Relaxed structures from a DFT study of H2O adsorbed on Si-terminated hexagonal MoSi2(10-11)

They can include metastable forms and reference structures, such as a clean host or a free molecule. Learned potentials proposed many of the starting structures, and made any amorphous part.

A slab (H2Mo18OSi42), relaxed in rev-vdW-DF2 with the first 27 atoms held:
63
Lattice="10.3614 0 0 -1.1248 10.3002 0 0 0 22.5" pbc="T T F"
Si 4.466 0.665 6
Si 9.451 2.389 6.018
Si 7.545 4.098 6
Si 2.169 5.822 6.018
Si 0.262 7.532 6
Si 5.248 9.255 6.018
Si 1.502 1.751 6.596
Si 4.58 5.184 6.596
Si 7.659 8.617 6.596
Si 7.383 1.099 7.139
Mo 5.476 2.832 7.148
Si 0.1 4.532 7.139
Mo 8.555 6.265 7.148
Si 3.179 7.965 7.139
Mo 1.273 9.699 7.148
Mo 9.818 0.487 7.717
Mo 2.536 3.92 7.717
Mo 5.614 7.354 7.717
Si 3.408 1.566 8.296
Mo 8.417 3.292 8.287
Si 6.487 4.999 8.296
Mo 1.134 6.726 8.287
Si -0.796 8.433 8.296
Mo 4.213 10.159 8.287
Si 0.491 2.657 8.839
Si 3.57 6.09 8.839
Si 6.649 9.524 8.839
Si 1.39 0.371 9.371
Si 6.362 2.109 9.424
Si 4.469 3.804 9.376
Si 9.444 5.537 9.43
Si 7.551 7.237 9.371
Si 2.159 8.972 9.432
Si 8.771 1.48 10.075
Si 1.486 4.918 10.087
Si 4.576 8.332 10.06
Mo 2.35 2.558 10.481
Mo 5.419 5.987 10.479
Mo 8.493 9.422 10.484
Si 4.271 0.836 10.613
Si 7.352 4.269 10.588
Si 0.069 7.708 10.583
Mo 6.713 0.196 11.134
Mo 9.784 3.628 11.18
Mo 2.503 7.06 11.199
Mo 5.261 3.048 11.618
Mo 8.335 6.486 11.613
Mo 1.044 9.922 11.597
Si 0.305 1.278 11.826
Si 3.397 4.707 11.839
Si 6.457 8.146 11.827
Si 7.666 2.392 12.219
Si 0.37 5.856 12.238
Si 3.435 9.247 12.246
Si 8.771 0.019 12.828
Si 3.142 1.743 12.824
Si 1.467 3.474 12.827
Si 6.319 5.157 12.824
Si 4.584 6.851 12.818
Si 9.39 8.594 12.829
O 3.885 9.718 14.189
H 4.87 9.75 14.237
H 4.694 0.356 14.269

A slab (H2Mo18OSi42), relaxed in rev-vdW-DF2 with the first 27 atoms held:
63
Lattice="10.3614 0 0 -1.1248 10.3002 0 0 0 22.5" pbc="T T F"
Si 4.466 0.665 6
Si 9.451 2.389 6.018
Si 7.545 4.098 6
Si 2.169 5.822 6.018
Si 0.262 7.532 6
Si 5.248 9.255 6.018
Si 1.502 1.751 6.596
Si 4.58 5.184 6.596
Si 7.659 8.617 6.596
Si 7.383 1.099 7.139
Mo 5.476 2.832 7.148
Si 0.1 4.532 7.139
Mo 8.555 6.265 7.148
Si 3.179 7.965 7.139
Mo 1.273 9.699 7.148
Mo 9.818 0.487 7.717
Mo 2.536 3.92 7.717
Mo 5.614 7.354 7.717
Si 3.408 1.566 8.296
Mo 8.417 3.292 8.287
Si 6.487 4.999 8.296
Mo 1.134 6.726 8.287
Si -0.796 8.433 8.296
Mo 4.213 10.159 8.287
Si 0.491 2.657 8.839
Si 3.57 6.09 8.839
Si 6.649 9.524 8.839
Si 1.393 0.37 9.371
Si 6.362 2.105 9.432
Si 4.468 3.804 9.371
Si 9.441 5.542 9.424
Si 7.548 7.237 9.377
Si 2.161 8.97 9.43
Si 8.78 1.466 10.059
Si 1.489 4.913 10.075
Si 4.565 8.351 10.087
Mo 2.336 2.555 10.484
Mo 5.428 5.992 10.481
Mo 8.498 9.42 10.479
Si 4.273 0.841 10.583
Si 7.35 4.269 10.614
Si 0.07 7.702 10.588
Mo 9.792 3.629 11.134
Mo 6.706 0.194 11.199
Mo 2.502 7.061 11.179
Mo 5.248 3.055 11.597
Mo 8.339 6.481 11.618
Mo 1.052 9.919 11.613
Si 0.3 1.279 11.827
Si 3.384 4.711 11.826
Si 6.475 8.141 11.839
Si 7.638 2.379 12.245
Si 0.383 5.825 12.218
Si 3.449 9.29 12.238
Si 3.233 1.727 12.829
Si 1.489 3.452 12.828
Si 6.22 5.176 12.825
Si 4.545 6.907 12.827
Si 9.398 8.59 12.824
Si 7.662 10.284 12.818
O 8.093 2.856 14.184
H 9.077 2.883 14.229
H 7.782 3.796 14.261

A slab (H2Mo18OSi42), relaxed in rev-vdW-DF2 with the first 27 atoms held:
63
Lattice="10.3614 0 0 -1.1248 10.3002 0 0 0 22.5" pbc="T T F"
Si 4.466 0.665 6
Si 9.451 2.389 6.018
Si 7.545 4.098 6
Si 2.169 5.822 6.018
Si 0.262 7.532 6
Si 5.248 9.255 6.018
Si 1.502 1.751 6.596
Si 4.58 5.184 6.596
Si 7.659 8.617 6.596
Si 7.383 1.099 7.139
Mo 5.476 2.832 7.148
Si 0.1 4.532 7.139
Mo 8.555 6.265 7.148
Si 3.179 7.965 7.139
Mo 1.273 9.699 7.148
Mo 9.818 0.487 7.717
Mo 2.536 3.92 7.717
Mo 5.614 7.354 7.717
Si 3.408 1.566 8.296
Mo 8.417 3.292 8.287
Si 6.487 4.999 8.296
Mo 1.134 6.726 8.287
Si -0.796 8.433 8.296
Mo 4.213 10.159 8.287
Si 0.491 2.657 8.839
Si 3.57 6.09 8.839
Si 6.649 9.524 8.839
Si 1.398 0.37 9.37
Si 6.341 2.112 9.425
Si 4.46 3.801 9.384
Si 9.441 5.531 9.42
Si 7.548 7.234 9.365
Si 2.175 8.966 9.41
Si 8.728 1.473 10.018
Si 1.491 4.901 10.079
Si 4.571 8.346 10.081
Mo 2.344 2.528 10.547
Mo 5.426 5.987 10.476
Mo 8.513 9.429 10.49
Si 4.263 0.845 10.636
Si 7.35 4.265 10.581
Si 0.074 7.677 10.558
Mo 9.775 3.636 11.14
Mo 6.706 0.187 11.172
Mo 2.501 7.055 11.178
Mo 5.334 3.078 11.62
Mo 8.335 6.489 11.601
Mo 1.028 9.859 11.61
Si 0.15 1.258 11.756
Si 3.418 4.703 11.817
Si 6.462 8.137 11.839
Si 7.73 2.381 12.2
Si 0.352 5.863 12.239
Si 3.477 9.233 12.212
Si 1.449 3.606 12.809
Si 6.323 5.216 12.818
Si 4.558 6.878 12.837
Si 9.361 8.556 12.807
Si 7.62 10.289 12.877
Si 2.165 1.427 13.118
H 5.175 1.315 13.728
O 4.673 2.164 13.678
H 4.975 2.735 14.41

A slab (H2Mo18OSi42), relaxed in rev-vdW-DF2 with the first 27 atoms held:
63
Lattice="10.3614 0 0 -1.1248 10.3002 0 0 0 22.5" pbc="T T F"
Si 4.466 0.665 6
Si 9.451 2.389 6.018
Si 7.545 4.098 6
Si 2.169 5.822 6.018
Si 0.262 7.532 6
Si 5.248 9.255 6.018
Si 1.502 1.751 6.596
Si 4.58 5.184 6.596
Si 7.659 8.617 6.596
Si 7.383 1.099 7.139
Mo 5.476 2.832 7.148
Si 0.1 4.532 7.139
Mo 8.555 6.265 7.148
Si 3.179 7.965 7.139
Mo 1.273 9.699 7.148
Mo 9.818 0.487 7.717
Mo 2.536 3.92 7.717
Mo 5.614 7.354 7.717
Si 3.408 1.566 8.296
Mo 8.417 3.292 8.287
Si 6.487 4.999 8.296
Mo 1.134 6.726 8.287
Si -0.796 8.433 8.296
Mo 4.213 10.159 8.287
Si 0.491 2.657 8.839
Si 3.57 6.09 8.839
Si 6.649 9.524 8.839
Si 1.39 0.371 9.371
Si 6.362 2.109 9.425
Si 4.469 3.804 9.377
Si 9.444 5.537 9.43
Si 7.551 7.237 9.371
Si 2.158 8.972 9.432
Si 8.771 1.48 10.075
Si 1.486 4.918 10.087
Si 4.576 8.332 10.06
Mo 2.349 2.558 10.481
Mo 5.419 5.987 10.479
Mo 8.493 9.422 10.484
Si 4.271 0.836 10.614
Si 7.352 4.269 10.588
Si 0.069 7.707 10.583
Mo 6.713 0.196 11.135
Mo 9.784 3.628 11.179
Mo 2.502 7.06 11.198
Mo 5.26 3.048 11.618
Mo 8.335 6.486 11.613
Mo 1.044 9.922 11.597
Si 0.306 1.278 11.826
Si 3.396 4.707 11.839
Si 6.458 8.146 11.827
Si 7.666 2.392 12.218
Si 0.37 5.856 12.238
Si 3.434 9.246 12.245
Si 8.773 0.019 12.828
Si 3.141 1.742 12.825
Si 1.466 3.474 12.827
Si 6.32 5.157 12.824
Si 4.583 6.85 12.817
Si 9.391 8.593 12.829
O 3.886 9.717 14.187
H 4.87 9.754 14.231
H 4.691 0.354 14.269

A slab (H2Mo18OSi42), relaxed in rev-vdW-DF2 with the first 27 atoms held:
63
Lattice="10.3614 0 0 -1.1248 10.3002 0 0 0 22.5" pbc="T T F"
Si 4.466 0.665 6
Si 9.451 2.389 6.018
Si 7.545 4.098 6
Si 2.169 5.822 6.018
Si 0.262 7.532 6
Si 5.248 9.255 6.018
Si 1.502 1.751 6.596
Si 4.58 5.184 6.596
Si 7.659 8.617 6.596
Si 7.383 1.099 7.139
Mo 5.476 2.832 7.148
Si 0.1 4.532 7.139
Mo 8.555 6.265 7.148
Si 3.179 7.965 7.139
Mo 1.273 9.699 7.148
Mo 9.818 0.487 7.717
Mo 2.536 3.92 7.717
Mo 5.614 7.354 7.717
Si 3.408 1.566 8.296
Mo 8.417 3.292 8.287
Si 6.487 4.999 8.296
Mo 1.134 6.726 8.287
Si -0.796 8.433 8.296
Mo 4.213 10.159 8.287
Si 0.491 2.657 8.839
Si 3.57 6.09 8.839
Si 6.649 9.524 8.839
Si 1.393 0.371 9.372
Si 6.365 2.105 9.433
Si 4.468 3.804 9.371
Si 9.442 5.537 9.428
Si 7.549 7.239 9.374
Si 2.161 8.972 9.43
Si 8.778 1.469 10.062
Si 1.486 4.911 10.079
Si 4.564 8.352 10.086
Mo 2.339 2.555 10.482
Mo 5.422 5.992 10.478
Mo 8.499 9.422 10.483
Si 4.276 0.842 10.585
Si 7.349 4.275 10.598
Si 0.073 7.702 10.584
Mo 6.707 0.195 11.194
Mo 9.784 3.623 11.162
Mo 2.5 7.06 11.182
Mo 5.254 3.06 11.598
Mo 8.337 6.482 11.614
Mo 1.056 9.921 11.615
Si 0.307 1.283 11.829
Si 3.388 4.713 11.819
Si 6.466 8.134 11.832
Si 0.38 5.829 12.224
Si 3.455 9.287 12.238
Si 7.645 2.403 12.253
Si 3.231 1.734 12.831
Si 1.494 3.452 12.83
Si 6.279 5.172 12.817
Si 4.559 6.889 12.829
Si 9.417 8.574 12.818
Si 7.666 10.267 12.809
O 7.789 2.624 14.362
H 8.253 1.822 14.696
H 6.861 2.579 14.68
